Relaxed structures: Mg3Hf on amorphous ZrO2

The learned potential PET-MAD made the oxide and the electrode by melting and quenching. DFT then relaxed the atoms toward forces of 0.1 eV/Å.

A periodic stack of oxide and electrode (Hf13Mg40O84Zr42), relaxed in r2SCAN:
179
Lattice="10.5 0 0 0 10.5 0 0 0 26.7591" pbc="T T T"
Zr 0.855 6.335 0.293
Zr 9.196 9.638 0.609
O 7.841 7.989 0.733
Zr 9.834 2.691 0.769
Zr 6.583 1.368 0.908
O 0.037 0.706 1.149
O 3.148 0.722 1.126
O 5.069 3.021 1.095
O 0.273 4.54 1.076
O -0.001 8.04 1.263
O 4.784 8.505 1.303
O 7.819 3.14 1.364
O 4.605 5.892 1.736
Zr 6.515 4.734 1.764
O 7.514 10.184 1.753
O 2.498 3.19 1.913
O 1.877 6.294 2.198
Zr 6.655 8.346 2.305
Zr 1.61 0.386 2.41
O 2.313 9.006 2.362
O 7.343 6.342 2.673
Zr 3.611 7.423 2.757
O 5.683 1.244 2.864
O 10.335 2.744 2.929
Zr 4.169 2.764 3.102
Zr 1.121 4.391 3.109
Zr 0.662 7.822 3.323
O 10.245 5.929 3.524
O 5.642 4.136 3.602
O 0.155 9.857 3.58
O 2.69 1.29 3.896
O 5.199 7.854 3.877
O 8.364 0.963 4.042
O 7.664 8.551 4.123
O 2.951 4.246 4.2
O 8.151 4.318 4.406
Zr 8.457 6.427 4.452
O 2.355 7.534 4.504
Zr 6.432 0.956 4.769
Zr 9.304 2.696 4.802
O 9.946 7.871 5.123
Zr 9.245 9.847 5.11
O 4.796 2.281 5.185
O 0.55 3.834 5.225
O 4.939 10.112 5.337
Zr 6.264 4.215 5.604
Zr 3.317 0.776 5.719
O 6.729 6.31 5.653
Zr 6.02 8.32 5.738
O 7.33 2.421 5.971
O 9.843 1.063 6.177
Zr 2.667 4.069 6.174
O 7.382 10.055 6.177
O 1.921 9.933 6.286
Mg 10.314 5.172 6.626
Zr 2.336 7.96 6.553
O 1.737 5.852 6.695
O 2.337 2.166 6.824
O 4.579 4.479 6.762
O 4.319 7.84 6.77
Mg 0.842 0.777 7.545
Mg 8.089 1.095 7.514
Mg 1.656 5.986 8.674
Mg 4.953 4.445 8.82
Mg 8.341 4.362 8.816
Mg 4.503 7.691 8.861
Mg 9.604 8.383 9.032
Mg 3.89 0.2 9.841
Mg 1.205 3.135 9.956
Mg 9.608 0.881 10.265
Mg 6.414 2.151 10.376
Mg 6.899 9.628 10.444
Hf 1.801 8.392 10.466
Mg 7.565 6.772 10.917
Hf 2.982 5.416 11.101
Hf 10.458 6.02 11.073
Mg 8.599 3.659 11.843
Hf 3.731 2.707 11.889
Hf 1.736 0.488 11.977
Mg 4.462 7.821 11.978
Hf 9.745 8.815 12.185
Mg 5.946 4.956 12.435
Hf 4.678 0.115 12.825
Mg 7.803 0.824 12.843
Hf 0.989 3.796 12.968
Hf 1.525 6.975 13.171
Mg 6.988 8.383 13.683
Hf 9.145 6.014 13.76
Mg 3.486 4.881 14.055
Mg 10.414 1.001 14.31
Mg 5.805 2.553 14.335
Hf 2.804 1.844 14.56
Mg 2.135 9.461 14.618
Mg 4.366 7.609 14.93
Mg 8.688 3.28 15.037
Mg 9.859 8.531 15.315
Mg 6.487 5.436 15.435
Mg 7.897 0.396 15.889
Mg 4.977 10.425 15.881
Hf 1.061 3.64 16.015
Hf 1.729 6.543 16.064
Mg 3.925 4.075 16.629
Mg 7.151 7.957 16.78
Mg 9.409 5.677 16.854
Mg 0.214 0.587 17.323
Mg 6.706 3.151 17.703
Mg 2.809 9.268 17.665
Mg 4.431 6.692 17.97
Mg 2.669 1.931 18.295
Mg 0.278 8.076 18.293
Mg 1.674 5.067 18.53
Mg 5.526 9.524 18.92
O 6.477 3.608 19.61
O 4.444 5.755 19.928
O 5.344 0.538 20.221
O 3.282 2.496 20.264
O 8.222 5.876 20.323
O 0.54 7.874 20.302
Zr 6.378 6.876 20.411
O 6.868 8.825 20.367
O 1.646 5.39 20.507
Zr 4.813 3.855 20.744
O 8.014 1.75 20.771
Zr 10.157 6.105 20.86
Zr 3.012 7.15 20.854
O 10.061 3.968 20.961
Zr 0.568 9.862 20.987
Zr 8.012 3.683 21.082
Zr 3.582 0.559 21.234
O 2.639 9.268 21.216
O 1.206 1.257 21.251
Zr 7.028 0.169 21.371
Zr 1.531 3.337 21.448
O 9.096 9.822 21.546
O 4.908 7.472 21.782
O 6.292 4.989 21.859
O 3.302 4.325 22.163
O 5.538 2.635 22.453
O 5.226 10.283 22.706
O 9.871 6.384 22.76
O 2.56 6.911 22.914
O 3.033 1.362 23.063
O 8.355 3.541 23.146
O 0.617 9.189 23.123
O 7.565 0.516 23.443
O 1.038 3.858 23.426
Zr 5.313 8.294 23.56
Zr 9.08 9.572 23.565
O 7.378 8.283 23.663
Zr 6.059 4.394 23.834
Zr 2.764 5.01 24.012
Zr 4.972 1.444 24.115
O 10.046 0.881 24.181
Zr 9.72 5.08 24.301
O 4.728 5.963 24.306
O 7.631 5.591 24.366
Zr 1.844 8.155 24.386
O 3.664 9.104 24.434
Zr 1.543 1.106 24.593
Zr 8.398 2.057 24.581
O 4.12 3.448 24.658
O 1.144 6.178 24.922
O 6.478 2.643 25.018
O 3.476 1.193 25.504
O 9.166 8.895 25.51
O 9.437 3.464 25.626
Zr 7.676 7.225 25.617
O 5.664 7.932 25.615
O 1.615 9.915 25.643
O 9.488 6.226 26.016
O 1.3 2.414 26.115
O 5.577 0.298 26.283
O 2.95 4.973 26.302
O 2.738 7.662 26.436
O 8.415 1.121 26.54
Zr 4.513 6.444 26.511
Zr 3.716 9.769 26.572
Zr 3.196 2.92 26.723
O 6.435 5.626 26.699

A periodic stack of oxide and electrode (Hf13Mg40O84Zr42), relaxed in r2SCAN:
179
Lattice="10.5 0 0 0 10.5 0 0 0 26.5022" pbc="T T T"
Zr 7.312 0.492 0.064
Zr 7.303 5.167 0.234
Zr 2.217 2.941 0.304
O 3.274 1.03 0.442
Zr 9.57 8.499 0.871
Zr 9.529 2.857 0.981
O 0.677 1.688 1.176
O 0.716 4.216 1.152
O 3.567 6.502 1.388
O 0.517 6.865 1.399
O 8.809 0.105 1.659
O 6.091 0.909 1.749
O 8.821 4.886 1.827
O 0.775 9.352 1.762
O 3.599 3.286 1.883
O 6.134 4.958 1.917
Zr 2.48 8.194 1.922
O 7.785 2.626 1.987
Zr 4.167 1.244 2.331
O 8.434 7.823 2.326
O 3.928 9.617 2.425
Zr 4.16 5.098 2.823
Zr 0.459 0.472 2.942
Zr 0.228 5.45 2.898
Zr 7.687 0.806 3.236
O 2.288 1.239 3.315
Zr 7.429 4.222 3.377
O 9.677 1.856 3.55
O 2.146 5.35 3.58
O 6.481 9.64 3.716
O 4.791 6.783 3.937
O 2.541 8.165 3.949
Zr 7.819 8.159 4.201
O 4.587 1.514 4.334
O 5.416 4.22 4.277
O 9.514 4.363 4.283
Zr 4.625 8.82 4.349
O 9.031 9.855 4.279
O 10.493 6.843 4.383
O 7.425 2.409 4.638
O 7.525 5.983 4.594
O 0.926 0.036 4.997
Zr 2.678 1.093 5.344
Zr 1.886 6.896 5.401
Zr 9.661 2.552 5.565
O 6.139 8.038 5.715
O 1.195 2.683 5.778
Zr 5.603 5.927 5.758
O 3.809 9.935 5.84
Zr 5.658 2.46 5.88
Zr 9.29 5.775 5.931
O 8.805 7.914 6.091
O 3.439 5.684 6.185
Zr 10.078 9.567 6.173
O 0.775 5.41 6.454
O 9.243 0.909 6.66
O 3.634 2.428 6.734
O 1.151 8.312 6.668
O 8.841 3.94 6.774
Zr 2.302 4.096 6.834
O 5.99 4.179 6.826
O 6.265 0.986 7.012
Mg 7.346 7.769 7.54
Mg 4.925 10.039 7.593
Mg 7.41 4.499 8.14
Mg 7.93 0.743 8.156
Mg 1.908 8.876 8.441
Mg 3.229 1.865 8.861
Mg 4.741 7.091 9.134
Mg 1.032 4.029 9.731
Mg 9.614 8.551 10.026
Mg 5.87 1.469 10.338
Mg 0.743 0.957 10.364
Mg 6.665 9.169 10.365
Mg 7.542 6.271 10.591
Hf 3.775 9.617 10.601
Mg 8.639 3.422 10.89
Mg 2.294 6.607 10.852
Mg 4.89 4.497 10.959
Mg 8.69 0.471 11.957
Mg 3.422 1.69 12.133
Hf 1.236 9.011 12.202
Hf 4.898 7.417 12.352
Mg 1.812 4.069 12.614
Hf 10.192 6.256 12.599
Mg 6.479 2.587 12.822
Hf 7.96 8.194 13.001
Hf 5.512 10.196 13.122
Hf 7.144 5.488 13.424
Hf 0.829 1.137 13.593
Mg 9.263 3.396 13.784
Mg 4.365 4.752 14.06
Hf 2.169 6.86 14.195
Hf 10.467 8.831 14.713
Mg 8.218 0.457 14.863
Hf 2.903 9.561 14.854
Hf 5.891 7.844 15.103
Mg 3.32 2.092 15.315
Mg 1.103 4.213 15.391
Hf 9.138 6.304 15.407
Mg 6.423 3.056 15.498
Mg 5.524 0.162 16.221
Mg 0.578 0.748 16.551
Mg 9.11 3.173 16.73
Mg 3.584 5.46 16.883
Mg 6.726 5.57 17.086
Mg 1.222 7.839 17.364
Mg 8.086 8.43 17.455
Mg 4.282 8.212 17.728
Mg 5.053 2.794 18.036
Mg 1.762 3.097 18.196
Mg 2.999 0.246 18.372
Mg 9.926 5.63 18.419
Mg 10.129 1.033 19.434
O 0.797 4.429 19.378
O 4.278 9.43 19.399
O 8.068 8.584 19.506
O 5.623 2.252 19.869
Mg 5.402 5.474 19.933
Zr 2.214 5.914 20.143
O 9.027 2.559 20.227
Zr 6.194 8.956 20.204
O 3.728 4.39 20.319
Zr 9.955 8.146 20.259
O 9.369 5.964 20.565
Zr 3.878 2.521 20.933
O 9.945 10.195 20.876
O 3.745 7.007 21.004
O 6.313 7.032 21.043
Zr 7.228 2.431 21.12
Zr 2.835 9.022 21.074
O 6.954 0.129 21.229
Zr 10.345 3.969 21.155
O 6.721 4.449 21.178
O 1.277 7.572 21.216
O 2.768 0.709 21.284
O 1.533 4.948 21.86
Zr 7.885 5.895 21.995
O 4.839 9.128 21.984
O 0.413 2.487 22.382
O 5.495 2.132 22.454
O 9.466 8.089 22.513
Zr 8.971 10.226 22.641
O 8.911 4.225 22.72
Zr 4.828 7.017 22.787
O 3.043 2.843 22.854
O 1.758 9.43 22.904
O 8.11 1.649 22.951
Zr 5.715 0.146 23.068
Zr 1.831 1.037 23.104
Zr 0.827 7.674 23.506
O 6.871 6.695 23.56
O 7.25 9.489 23.648
O 4.485 5.074 23.65
O 10.349 0.557 23.843
Zr 2.317 4.576 23.786
O 2.787 6.84 23.775
O 3.681 0.383 23.999
O 0.428 5.645 24.041
Zr 9.58 2.671 24.121
Zr 5.202 3.143 24.32
O 4.874 8.215 24.489
O 1.101 2.898 24.915
O 5.874 1.103 25.061
Zr 6.977 8.015 25.195
O 3.659 3.25 25.431
O 6.648 3.872 25.38
O 0.295 7.831 25.45
O 9.28 4.197 25.814
Zr 3.807 6.741 25.797
Zr 4.169 10.129 25.781
O 8.763 1.768 25.861
O 2.26 5.296 25.852
O 8.42 9.369 25.945
Zr 0.158 5.765 26.039
O 5.822 6.484 26.164
O 8.502 6.774 26.2
O 3.023 8.538 26.398
O 5.957 9.394 26.436

A periodic stack of oxide and electrode (Hf13Mg40O84Zr42), relaxed in r2SCAN:
179
Lattice="10.5 0 0 0 10.5 0 0 0 25.4772" pbc="T T T"
Zr 0.294 2.308 0.043
O 2.463 1.732 0.233
Zr 3.422 3.693 0.224
Zr 7.038 9.132 0.193
O 5.337 4.906 0.277
Zr 6.925 1.75 0.533
O 8.822 2.976 0.574
O 9.115 8.708 0.563
O 0.876 7.684 0.809
O 0.33 0.459 1.187
O 2.473 5.346 1.166
O 5.462 10.361 1.173
O 7.687 5.453 1.528
Zr 5.698 6.377 1.649
O 7.883 0.263 1.655
O 10.231 5.452 1.734
O 2.897 10.031 1.689
O 4.248 7.827 1.76
O 0.876 3.022 1.909
Zr 9.12 7.176 2.006
O 7.048 7.947 1.956
O 6.676 2.873 2.204
O 3.677 3.083 2.242
Zr 2.292 8.05 2.179
Zr 2.138 1.406 2.432
Zr 8.753 3.838 2.558
Zr 9.483 0.075 2.775
Zr 1.689 4.684 3.081
Zr 4.827 9.718 3.063
O 10.142 8.605 3.156
O 9.253 2.01 3.438
Zr 5.209 2.448 3.522
O 5.419 5.83 3.461
O 1.619 6.743 3.532
O 3.709 0.887 3.745
O 0.924 0.505 3.861
O 6.127 0.664 4.012
O 10.337 4.324 4.024
O 8.657 6.733 4.081
O 3.13 8.848 4.098
O 7.611 4.268 4.249
O 1.97 2.826 4.255
O 5.948 8.652 4.364
O 8.831 10.128 4.811
O 2.853 5.129 4.886
Zr 6.461 6.707 4.931
Zr 0.114 2.268 5.058
O 5.099 3.319 5.29
Zr 9.741 8.283 5.259
Zr 2.837 7.146 5.391
Zr 9.146 5.104 5.463
Zr 2.355 0.002 5.551
Zr 6.955 10.066 5.619
O 1.217 8.633 5.945
O 4.797 6.981 6.119
O 7.775 8.129 6.084
Zr 6.936 3.241 6.241
O 9.002 3.15 6.167
Zr 3.062 3.549 6.197
O 0.673 0.948 6.44
O 10.185 6.511 6.387
O 7.322 5.526 6.472
O 3.289 1.522 6.556
O 6.915 1.312 6.661
O 1.035 3.623 6.672
O 3.782 4.46 7.828
Mg 0.516 5.295 7.825
Mg 7.665 7.134 7.811
Hf 4.68 8.157 7.821
Hf 1.763 8.446 8.022
Mg 0.641 2.161 8.137
Mg 3.75 0.501 8.267
Mg 6.844 1.046 8.651
Mg 9.432 9.734 8.833
Mg 5.26 3.679 8.934
Hf 2.991 5.781 9.231
Mg 8.323 4.193 9.588
Mg 9.471 7.047 9.963
Hf 6.815 9.007 10.218
Mg 1.475 0.032 10.48
Mg 2.901 2.74 10.462
Mg 6.019 6.181 10.544
Hf 3.854 8.283 10.583
Mg 9.276 1.585 10.743
Hf 0.581 4.514 10.81
Mg 4.771 0.612 11.092
Mg 6.244 3.277 11.676
Mg 1.318 7.373 11.672
Mg 9.475 9.323 11.975
Hf 3.412 5.245 12.117
Mg 8.594 6.444 12.6
Mg 7.104 0.565 12.926
Mg 1.391 2.406 12.955
Mg 9.042 3.492 12.958
Mg 5.635 8.002 12.952
Mg 2.671 9.739 13.163
Mg 4.522 2.2 13.704
Mg 0.845 5.274 13.768
Mg 5.809 5.157 14.057
Mg 9.918 0.624 14.435
Hf 0.469 8.104 14.617
Mg 8.043 8.655 14.553
Hf 3.302 7.069 14.841
Mg 7.463 2.794 15.215
Mg 4.974 10.007 15.22
Mg 3.111 4.1 15.364
Mg 2.319 1.119 15.598
Hf 0.03 3.227 15.834
Mg 8.721 5.731 15.772
Mg 6.095 7.747 16.563
Mg 7.647 0.261 16.74
Hf 1.14 6.033 16.663
Hf 5.062 1.97 16.856
Mg 5.836 4.927 17.003
Mg 2.094 8.985 16.979
Mg 9.484 8.308 17.413
Mg 0.102 0.933 17.928
Hf 8.355 3.281 18.107
O 4.537 4.773 18.515
O 1.725 6.151 18.616
Zr 3.7 6.714 18.632
O 3.126 8.741 18.609
O 4.726 1.612 18.788
Zr 4.746 9.893 18.782
Zr 7.068 7.76 19.484
O 9.243 7.876 19.555
O 9.274 4.261 19.709
O 7.108 2.872 19.79
Zr 0.022 6.065 19.844
O 1.087 0.92 19.923
Mg 7.563 0.86 19.939
Zr 5.066 3.409 19.859
O 6.47 9.702 19.985
O 5.041 7.461 20.062
O 6.822 5.752 20.265
Zr 0.058 9.408 20.349
Zr 0.053 2.693 20.562
O 1.08 4.464 20.731
O 4.039 10.168 20.775
O 1.065 7.561 20.914
O 9.08 0.097 21.024
O 3.771 5.244 21.087
O 3.788 2.568 21.3
Zr 7.91 4.365 21.358
Zr 2.534 0.849 21.5
O 9.243 6.005 21.669
O 5.907 3.841 21.776
Zr 5.398 6.249 21.754
O 9.034 2.666 21.962
O 6.857 7.97 21.994
O 1.321 9.79 22.047
Zr 5.43 9.492 22.137
O 6.547 0.86 22.169
O 1.371 2.404 22.205
Zr 2.451 4.214 22.265
O 4.107 7.794 22.504
Zr 2.074 7.918 22.704
Zr 8.569 0.743 22.918
O 7.102 5.54 23.017
Zr 5.255 2.352 23.106
O 3.886 0.681 23.167
Zr 8.578 7.192 23.197
O 2.067 5.937 23.408
O 8.994 9.231 23.37
O 3.877 3.774 23.712
O 0.239 7.574 23.816
O 10.272 0.898 24.132
O 6.992 3.018 24.19
O 5.4 9.399 24.277
O 2.242 9.253 24.482
O 7.549 0.387 24.645
O 9.313 5.575 24.569
O 1.32 3.886 24.757
O 7.169 7.202 24.885
Zr 0.13 9.419 24.863
Zr 7.395 4.876 24.962
Zr 0.758 5.896 25.136
O 4.969 1.92 25.215
Zr 3.841 10.498 25.184

A periodic stack of oxide and electrode (Hf13Mg40O84Zr42), relaxed in r2SCAN:
179
Lattice="10.5 0 0 0 10.5 0 0 0 26.1795" pbc="T T T"
Zr 3.484 9.267 0.022
O 6.04 3.766 0.076
Zr 7.725 5.159 0.11
Zr 7.19 8.554 0.077
O 8.628 2.916 0.224
O 8.016 10.429 0.225
Zr 6.828 1.753 0.382
Zr 4.256 5.581 0.486
O 10.464 1.208 1.061
O 8.394 7.102 1.119
O 3.866 7.529 1.18
O 0.575 3.738 1.276
O 10.398 9.006 1.326
O 5.218 1.394 1.647
O 2.695 10.021 1.68
O 3.403 4.146 1.798
O 0.525 6.537 1.804
O 6.155 8.869 1.874
O 8.171 4.483 2.07
O 5.653 5.902 2.105
O 7.671 1.629 2.346
Zr 9.418 2.742 2.295
Zr 0.972 10.489 2.509
Zr 1.53 4.982 2.635
Zr 3.999 2.408 2.854
Zr 9.578 7.695 2.892
Zr 4.78 7.531 3.015
Zr 6.714 10.43 3.154
O 2.221 1.556 3.321
O 8.445 9.406 3.367
Zr 6.896 5.014 3.496
O 10.479 3.951 3.69
O 3.06 6.562 3.691
O 10.19 1.312 3.754
O 5.357 3.643 3.887
O 0.489 9.092 3.983
O 8.145 6.544 4.069
O 5.094 1.097 4.309
O 2.577 3.934 4.33
O 0.248 6.462 4.339
O 5.604 8.917 4.351
O 5.576 6.272 4.748
O 7.857 3.803 4.91
O 7.541 0.742 5.019
Zr 1.064 2.484 4.954
Zr 9.389 10.312 5.231
Zr 3.95 5.057 5.319
Zr 1.65 7.681 5.376
Zr 6.326 2.457 5.455
Zr 9.527 5.241 5.473
O 2.909 9.294 5.574
Zr 6.987 7.513 5.858
O 8.685 8.496 5.902
Zr 4.705 10.177 5.903
O 0.338 3.92 6.218
O 0.277 1.092 6.3
O 2.921 6.342 6.424
O 4.925 3.705 6.459
O 7.954 5.939 6.716
O 6.007 8.926 6.928
O 5.699 1.202 6.98
Hf 1.832 10.419 7.136
Mg 9.955 8.322 7.507
Mg 4.057 2.266 7.701
Mg 7.112 10.4 7.762
Mg 0.843 3.843 8.105
Mg 2.886 7.119 8.263
Hf 9.901 0.967 8.482
Mg 8.093 5.181 8.586
Mg 4.034 9.912 9.52
Mg 0.209 6.346 9.634
Mg 1.135 9.263 9.801
Hf 1.81 1.614 9.935
Mg 5.842 7.04 10.076
Mg 3.23 4.426 10.266
Mg 8.493 8.881 10.295
Mg 7.432 1.292 10.371
Hf 9.751 3.225 10.553
Mg 6.527 4.094 11.405
Mg 3.17 7.338 11.364
Mg 4.481 1.896 11.527
Mg 8.543 6.063 11.73
Mg 5.612 9.675 11.996
Hf 10.117 0.551 12.129
Hf 0.304 8.06 12.249
Hf 0.993 5.244 12.292
Hf 1.832 2.532 12.756
Hf 2.506 10.176 12.883
Mg 5.876 6.955 13.091
Mg 6.936 1.652 13.265
Hf 4.03 4.634 13.289
Mg 8.165 8.839 13.42
Mg 9.485 3.289 13.554
Mg 2.462 7.123 14.151
Hf 4.001 1.92 14.705
Mg 9.625 6.211 14.672
Mg 6.638 4.279 14.824
Mg 0.195 8.957 14.949
Mg 5.806 9.763 15.047
Hf 1.697 4.164 15.104
Hf 1.097 1.239 15.195
Mg 8.638 0.657 15.454
Mg 4.853 6.757 15.829
Mg 3.045 9.43 15.972
Mg 9.165 3.591 16.333
Mg 4.13 4.071 16.913
Mg 8.082 8.517 17.026
Mg 1.929 6.572 17.118
Mg 6.455 1.872 17.325
Mg 0.497 9.916 17.629
Mg 3.345 1.146 17.785
Mg 1.057 3.071 17.767
Mg 9.335 5.99 18.31
Mg 5.347 8.804 18.319
O 7.133 1.966 19.354
O 0.444 2.738 19.577
O 7.728 5.534 19.574
O 0.506 9.92 19.572
O 5.199 7.362 19.7
O 2.886 1.201 19.813
O 5.426 10.147 19.896
O 0.058 6.157 20
Zr 7.395 0.04 20.195
Zr 7.17 3.713 20.343
O 5.158 4.24 20.315
O 2.598 4.653 20.414
Zr 7.183 7.205 20.471
Zr 0.32 8.132 20.516
Zr 0.719 1.073 20.729
Zr 0.584 4.367 20.816
Zr 4.105 6.089 20.765
O 8.567 8.81 20.85
Zr 3.667 2.869 20.914
O 2.376 8.193 20.889
Zr 3.653 9.966 20.857
O 9.243 1.053 21.216
O 8.963 3.984 21.486
O 1.698 2.551 21.869
O 5.848 6.319 21.933
O 4.267 1.135 22.095
O 6.654 2.941 22.204
O 1.921 10.492 22.166
O 7.053 10.498 22.265
O 8.407 6.819 22.421
O 0.161 8.588 22.474
O 4.498 8.963 22.52
O 3.337 6.553 22.617
O 0.663 4.966 22.709
O 3.853 3.685 22.771
Zr 8.347 1.806 22.909
Zr 8.629 8.895 22.998
Zr 9.141 5.143 23.28
Zr 2.228 8.53 23.283
Zr 5.367 0.056 23.733
Zr 2.571 1.652 23.651
Zr 5.298 7.099 23.756
O 9.182 0.161 23.89
O 9.56 3.042 23.895
Zr 5.583 3.473 23.985
Zr 2.378 5.277 24.008
O 6.743 8.618 24.04
O 1.154 6.909 24.128
O 7.337 4.743 24.21
O 3.236 10.24 24.316
O 6.853 1.654 24.438
O 4.417 1.896 24.612
O 4.479 5.198 24.633
O 1.904 3.409 24.68
O 3.693 7.762 24.759
O 0.921 1.121 24.865
O 9.217 8.325 25.077
O 9.639 5.427 25.364
O 1.367 8.971 25.434
Zr 0.179 2.872 25.626
O 6.224 6.679 25.743
O 5.392 9.918 25.729
Zr 10.101 10.203 25.713
Zr 0.333 7.144 26.008
O 2.269 5.754 26.081

A periodic stack of oxide and electrode (Hf13Mg40O84Zr42), relaxed in r2SCAN:
179
Lattice="10.5 0 0 0 10.5 0 0 0 26.1418" pbc="T T T"
Zr 1.389 2.744 0.004
Zr 1.729 8.288 0.225
Zr 9.317 0.414 0.38
O 0.11 9.438 0.362
Zr 6.874 3.58 0.497
Zr 9.276 5.87 0.451
O 2.647 4.34 0.556
O 5.56 10.421 0.619
O 2.918 1.494 0.788
O 0.572 6.731 0.899
O 0.136 4.189 1.004
O 3.193 6.833 1.189
O 8.151 2.002 1.28
O 0.328 1.558 1.513
O 5.417 4.921 1.543
O 5.797 7.737 1.486
O 2.725 9.41 1.53
O 5.631 2.418 1.72
O 8.101 4.688 1.831
O 8.212 9.999 2.01
Zr 1.685 5.36 2.099
O 8.693 7.13 2.145
Zr 6.519 0.658 2.238
Zr 2.057 0.714 2.512
Zr 9.73 3.08 2.667
Zr 6.83 6.32 2.696
Zr 4.037 8.185 2.675
O 5.419 9.695 3.246
Zr 4.954 3.573 3.265
O 3.069 4.484 3.422
Zr 9.037 8.715 3.414
O 3.57 1.789 3.587
O 0.106 4.756 3.561
O 2.28 7.054 3.577
O 0.35 9.863 3.553
O 4.983 6.758 3.874
O 2.876 9.841 3.937
O 1.041 2.054 3.985
O 6.566 4.653 4.04
O 6.072 1.57 4.131
O 8.837 1.947 4.116
O 7.371 7.713 4.259
Zr 4.516 0.206 4.853
O 10.11 7.601 4.879
Zr 1.554 8.585 4.923
Zr 2.613 2.813 5.244
Zr 3.349 5.898 5.163
O 8.726 9.954 5.183
Zr 10.421 0.921 5.328
O 4.452 3.878 5.34
Zr 10.487 5.648 5.496
Zr 7.48 1.178 5.634
Zr 5.834 7.94 5.644
O 1.744 4.532 5.885
O 8.672 4.969 6.09
O 6.099 10.095 6.121
Zr 6.618 4.636 6.159
O 1.75 6.972 6.186
O 1.061 9.982 6.295
O 3.683 1.312 6.374
O 4.986 6.167 6.435
Mg 8.909 8.398 6.556
O 9.127 1.602 6.708
O 1.211 2.132 6.718
O 6.556 2.699 6.682
Mg 2.193 0.51 7.624
Mg 4.793 2.439 7.729
Hf 1.413 3.775 8.015
Mg 1.159 7.012 8.137
Mg 9.249 5.314 8.153
Mg 6.293 9.954 8.209
Mg 4.35 5.382 8.344
Mg 9.223 2.01 8.572
Mg 7.016 7.109 8.734
Mg 3.868 8.363 9.364
Mg 9.273 9.189 9.55
Mg 7.115 4.086 9.804
Mg 2.288 5.844 10.546
Mg 0.717 0.973 10.615
Mg 4.44 0.652 10.713
Hf 10.15 3.883 10.722
Mg 6.719 9.101 11.059
Mg 7.991 1.5 11.278
Mg 1.199 8.487 11.307
Hf 8.939 6.785 11.433
Mg 2.608 3.116 11.497
Mg 5.646 5.892 11.547
Mg 3.893 8.25 12.361
Mg 5.498 2.951 12.777
Mg 8.214 4.389 13.008
Hf 9.538 9.53 13.045
Mg 0.649 5.609 13.075
Hf 2.267 0.314 13.286
Hf 0.258 2.448 13.292
Mg 3.556 5.505 13.537
Hf 6.878 7.731 13.569
Hf 5.452 10.397 13.723
Mg 8.045 1.503 14.21
Mg 3.243 2.776 14.733
Hf 1.471 8.268 14.651
Hf 6.168 5.214 15.027
Mg 9.168 6.763 15.044
Hf 4.607 7.802 15.295
Hf 0.161 0.462 15.483
Mg 9.23 3.669 15.833
Mg 1.632 5.359 15.872
Hf 7.366 9.515 15.877
Mg 5.922 2.048 16.053
Mg 3.374 10.468 16.1
Mg 1.608 2.659 17.262
Mg 4.317 4.599 17.358
Mg 2.66 7.519 17.653
Mg 6.332 7.262 17.765
Mg 9.393 8.243 17.765
Mg 8.771 1.05 17.948
Mg 1.182 10.349 18.288
Mg 5.888 10.462 18.49
O 4.452 4.77 19.424
O 9.715 7.359 19.53
O 0.536 4.548 19.707
O 2.598 7.067 19.677
O 9.311 1.679 19.784
O 6.147 7.015 19.758
O 4.383 10.19 19.841
O 6.541 1.27 19.9
O 7.729 4.312 19.913
Zr 2.541 5.018 20.002
O 1.127 9.696 20.203
Zr 0.546 2.563 20.419
Zr 9.357 5.545 20.394
Zr 3.038 8.853 20.588
Zr 6.01 5.151 20.663
Zr 7.824 2.476 20.918
O 2.61 2.913 20.857
Zr 10.342 8.479 21.202
Zr 4.952 1.026 21.32
O 8.41 9.144 21.283
Zr 6.598 8.155 21.375
O 5.811 3.071 21.469
O 9.688 3.683 21.649
O 7.789 6.391 21.658
O 10.412 6.546 21.841
O 4.541 8.064 21.84
O 2.228 5.141 22.097
O 6.262 10.278 22.124
O 3.158 10.363 22.197
O 0.862 1.822 22.361
O 1.807 8.222 22.425
O 5.578 5.549 22.581
O 8.332 1.583 22.775
Zr 2.518 3.184 22.936
O 10.137 9.704 23.03
O 7.644 4.067 23.115
O 4.341 1.968 23.161
Zr 8.108 10.109 23.176
Zr 1.462 0.096 23.293
Zr 5.582 3.634 23.535
Zr 1.028 6.067 23.463
O 7.075 8.128 23.483
Zr 3.697 8.354 23.668
Zr 9.415 3.178 23.762
Zr 7.534 6.084 23.865
O 0.881 4.01 24.162
O 3.738 4.295 24.292
O 9.645 6.127 24.342
O 2.306 1.691 24.518
O 4.97 9.791 24.453
O 2.367 6.922 24.746
O 2.4 9.566 24.825
O 4.881 7.324 25.012
O 10.105 1.697 25.077
O 5.891 2.308 25.202
O 6.099 4.947 25.162
O 7.93 10.039 25.22
Zr 4.318 0.999 25.334
O 8.565 4.09 25.46
O 7.675 6.986 25.786
Zr 6.316 8.638 25.77
Zr 4.174 5.566 25.926
